Relaxed structures: Fm-3m Ag(111) on I41/a SrWO4(112)

15 cells of Ag(111) on 2 of SrWO4(112), with [13-4] along [1-31]; the film is strained by +1.9% and −2.3% in the plane and +0.3% along its normal. The learned potential PET-MAD placed the film on the substrate, for up to three pairs of terminations. DFT then relaxed up to 6 Å on each side of the interface, with the rest of the substrate held and the rest of the film rigid, and the same atoms of each slab alone.

The interface (Ag75O96Sr24W24), relaxed in r2SCAN+rVV10:
219
Lattice="7.0481 7.6455 0 -7.0481 7.6455 0 0 0 44.8" pbc="T T F"
O 0.412 5.952 7.118
O 0.412 13.598 7.118
O -2.779 6.238 7.994
O 4.269 6.238 7.994
O -4.962 8.1 8.206
O 2.086 8.1 8.206
O -2.331 9.173 8.431
O 4.717 9.173 8.431
W 0.207 5.671 8.798
W -3.341 7.712 8.791
W 3.707 7.712 8.791
W 0.207 13.316 8.798
Sr 0.126 1.768 8.914
Sr -3.214 3.918 8.871
O -0.773 4.153 8.943
Sr 0.127 9.414 8.914
Sr -3.214 11.564 8.871
O -0.773 11.798 8.943
O 1.817 5.256 9.493
O 1.817 12.901 9.493
O -0.472 7.141 9.62
O 6.576 7.141 9.62
O -4.746 10.003 10.27
O 2.302 10.003 10.27
O -3.366 7.384 10.567
O 3.682 7.384 10.567
O -0.637 2.35 11.21
O -0.637 9.995 11.21
O -2.836 4.211 11.336
O -2.836 11.857 11.336
O -0.219 5.242 11.785
O -0.219 12.888 11.785
W -1.243 3.809 12.037
Sr -4.769 5.761 11.995
Sr 2.279 5.761 11.995
Sr -1.26 7.618 12.018
Sr 5.789 7.618 12.018
W -4.762 9.58 12.006
W 2.286 9.58 12.006
W -1.243 11.454 12.037
O -5.783 8.132 12.228
O 1.265 8.132 12.228
O -3.151 9.247 12.703
O 3.897 9.247 12.703
O 1.638 3.361 12.861
O 1.638 11.006 12.861
O -2.652 6.084 13.489
O 4.396 6.084 13.489
O -1.29 3.473 13.784
O -1.29 11.118 13.784
O -5.58 6.196 14.412
O 1.468 6.196 14.412
O -0.788 7.996 14.561
O 6.26 7.996 14.561
O -5.2 9.095 15
O 1.848 9.095 15
Sr 0.828 3.823 15.242
W -2.696 5.734 15.242
W 4.352 5.734 15.242
W -6.22 7.646 15.242
W 0.828 7.646 15.242
Sr -2.696 9.557 15.242
Sr 4.352 9.557 15.242
Sr 0.828 11.468 15.242
O -3.716 4.285 15.484
O 3.332 4.285 15.484
O -1.08 5.384 15.924
O -1.08 13.03 15.924
O -3.337 7.183 16.073
O 3.711 7.183 16.073
O -0.578 2.262 16.7
O -0.578 9.907 16.7
O -6.265 7.295 16.996
O 0.783 7.295 16.996
O -3.506 10.019 17.624
O 3.542 10.019 17.624
O 1.285 4.173 17.772
O 1.285 11.818 17.772
O -3.126 5.272 18.212
O 3.922 5.272 18.212
W -0.623 1.911 18.454
W 2.901 3.823 18.454
Sr -0.623 5.734 18.454
Sr -4.147 7.646 18.454
Sr 2.901 7.646 18.454
W -0.623 9.557 18.454
W 2.901 11.468 18.454
Sr -0.623 13.38 18.454
O -1.643 8.108 18.696
O 5.405 8.108 18.696
O 0.994 1.561 19.135
O 0.994 9.207 19.135
O -1.263 3.361 19.284
O -1.263 11.006 19.284
O -5.553 6.084 19.912
O 1.495 6.084 19.912
O 2.857 3.473 20.207
O 2.857 11.118 20.207
O -1.425 6.206 20.846
O 5.628 6.21 20.854
O -3.692 7.967 20.996
O 3.357 7.959 20.988
O -1.064 1.439 21.437
O -1.067 9.091 21.428
Sr 1.456 1.922 21.649
Sr -2.082 3.828 21.647
Sr 1.458 9.564 21.631
W 1.457 5.76 21.669
W -2.076 7.641 21.685
W 4.968 7.639 21.695
Sr -2.077 11.476 21.664
W 1.453 13.406 21.669
O 0.44 4.312 21.941
O 0.434 11.963 21.948
O -3.989 5.393 22.358
O 3.067 5.4 22.354
O -6.224 7.214 22.494
O 0.82 7.219 22.478
O -3.478 9.902 23.081
O 3.585 9.862 23.054
O -2.098 7.275 23.437
O 4.948 7.262 23.447
O 0.664 2.384 24.017
O 0.671 10.017 23.971
O -1.591 4.34 24.108
O -1.582 11.947 24.184
O 1.05 5.374 24.58
O 1.039 12.999 24.642
W 0.025 3.904 24.741
W -3.491 9.516 24.834
W 3.569 9.518 24.815
W 0.05 11.503 24.772
Sr 0.069 0.104 24.862
Sr -3.57 5.69 24.891
Sr 3.477 5.678 24.9
Sr 0.081 7.757 24.853
O -4.492 8.05 25.135
O 2.572 8.054 25.16
O -1.855 9.217 25.436
O 5.209 9.253 25.422
O 2.924 10.959 25.63
O 2.915 3.29 25.695
O -0.162 3.715 26.47
O -0.072 11.164 26.488
Ag -5.645 7.596 28.249
Ag -2.842 7.587 28.217
Ag 2.789 7.6 28.2
Ag 5.596 7.585 28.218
Ag -4.248 5.079 28.308
Ag -1.464 5.119 28.255
Ag 1.403 5.108 28.293
Ag 4.206 5.102 28.297
Ag -0.025 7.588 28.299
Ag -1.465 10.112 28.281
Ag 1.407 10.125 28.304
Ag -4.255 10.176 28.258
Ag 4.202 10.157 28.29
Ag -0.025 12.803 28.298
Ag -0.021 2.402 28.364
Ag -0.028 0.863 30.629
Ag -1.436 3.444 30.602
Ag 1.39 3.438 30.609
Ag -2.839 5.993 30.63
Ag -0.028 5.969 30.632
Ag 2.792 5.993 30.627
Ag -4.25 8.532 30.588
Ag -1.435 8.53 30.613
Ag 1.388 8.522 30.611
Ag 4.205 8.52 30.594
Ag -2.841 11.078 30.599
Ag -0.029 11.085 30.595
Ag 2.794 11.075 30.617
Ag -1.435 13.627 30.636
Ag 1.389 13.624 30.63
Ag -1.434 1.808 32.945
Ag 1.385 1.808 32.945
Ag -2.843 4.356 32.945
Ag -0.024 4.356 32.945
Ag 2.795 4.356 32.945
Ag -4.253 6.905 32.945
Ag -1.434 6.905 32.945
Ag 1.385 6.904 32.945
Ag 4.205 6.904 32.945
Ag -2.843 9.453 32.945
Ag -0.024 9.453 32.945
Ag 2.795 9.453 32.945
Ag -1.434 12.002 32.945
Ag 1.385 12.002 32.945
Ag -0.024 14.55 32.945
Ag -0.025 2.707 35.292
Ag -4.254 5.256 35.292
Ag -1.435 5.256 35.292
Ag 1.385 5.256 35.292
Ag 4.204 5.256 35.292
Ag -5.664 7.804 35.292
Ag -2.844 7.804 35.292
Ag -0.025 7.804 35.292
Ag 2.794 7.804 35.292
Ag 5.613 7.804 35.292
Ag -4.254 10.353 35.292
Ag -1.435 10.353 35.292
Ag 1.384 10.353 35.292
Ag 4.204 10.353 35.292
Ag -0.025 12.901 35.292
Ag -0.028 1.054 37.661
Ag -1.438 3.603 37.661
Ag 1.381 3.603 37.661
Ag -5.667 6.151 37.661
Ag -2.848 6.151 37.661
Ag -0.028 6.151 37.661
Ag 2.791 6.151 37.661
Ag 5.61 6.151 37.661
Ag -4.257 8.7 37.661
Ag -1.438 8.7 37.661
Ag 1.381 8.7 37.661
Ag 4.2 8.7 37.661
Ag -2.848 11.248 37.661
Ag -0.028 11.248 37.661
Ag 2.791 11.248 37.661

The strained slab of Fm-3m Ag(111) alone (Ag75), relaxed in r2SCAN+rVV10:
75
Lattice="7.0481 7.6455 0 -7.0481 7.6455 0 0 0 23.04" pbc="T T F"
Ag -0.02 2.511 6.847
Ag -4.249 5.06 6.847
Ag -1.429 5.059 6.848
Ag 1.39 5.06 6.848
Ag 4.209 5.059 6.848
Ag -5.659 7.607 6.847
Ag -2.84 7.608 6.847
Ag -0.02 7.607 6.847
Ag 2.799 7.608 6.848
Ag 5.618 7.608 6.847
Ag -4.248 10.157 6.849
Ag -1.429 10.156 6.847
Ag 1.39 10.156 6.847
Ag 4.209 10.157 6.848
Ag -0.02 12.704 6.848
Ag -0.022 0.868 9.189
Ag -1.431 3.417 9.19
Ag 1.388 3.417 9.189
Ag -2.841 5.965 9.189
Ag -0.021 5.965 9.189
Ag 2.798 5.965 9.189
Ag -4.25 8.513 9.189
Ag -1.431 8.513 9.189
Ag 1.388 8.514 9.189
Ag 4.207 8.514 9.189
Ag -2.841 11.061 9.189
Ag -0.022 11.062 9.189
Ag 2.798 11.063 9.189
Ag -1.431 13.611 9.189
Ag 1.388 13.611 9.19
Ag -1.432 1.781 11.52
Ag 1.387 1.781 11.52
Ag -2.842 4.33 11.52
Ag -0.023 4.33 11.52
Ag 2.796 4.33 11.52
Ag -4.252 6.878 11.52
Ag -1.432 6.878 11.52
Ag 1.387 6.878 11.52
Ag 4.206 6.878 11.52
Ag -2.842 9.427 11.52
Ag -0.023 9.427 11.52
Ag 2.796 9.427 11.52
Ag -1.432 11.975 11.52
Ag 1.387 11.975 11.52
Ag -0.023 14.524 11.52
Ag -0.024 2.681 13.867
Ag -4.253 5.229 13.867
Ag -1.433 5.229 13.867
Ag 1.386 5.229 13.867
Ag 4.205 5.229 13.867
Ag -5.662 7.778 13.867
Ag -2.843 7.778 13.867
Ag -0.024 7.778 13.867
Ag 2.796 7.778 13.867
Ag 5.615 7.778 13.867
Ag -4.253 10.326 13.867
Ag -1.433 10.326 13.867
Ag 1.386 10.326 13.867
Ag 4.205 10.326 13.867
Ag -0.024 12.875 13.867
Ag -0.027 1.028 16.236
Ag -1.437 3.576 16.236
Ag 1.383 3.576 16.236
Ag -2.846 6.125 16.236
Ag -0.027 6.125 16.236
Ag 2.792 6.125 16.236
Ag 5.611 6.125 16.236
Ag -4.256 8.673 16.236
Ag -1.437 8.673 16.236
Ag 1.383 8.673 16.236
Ag 4.202 8.673 16.236
Ag -2.846 11.222 16.236
Ag -0.027 11.222 16.236
Ag 2.792 11.222 16.236
Ag 1.383 13.77 16.236
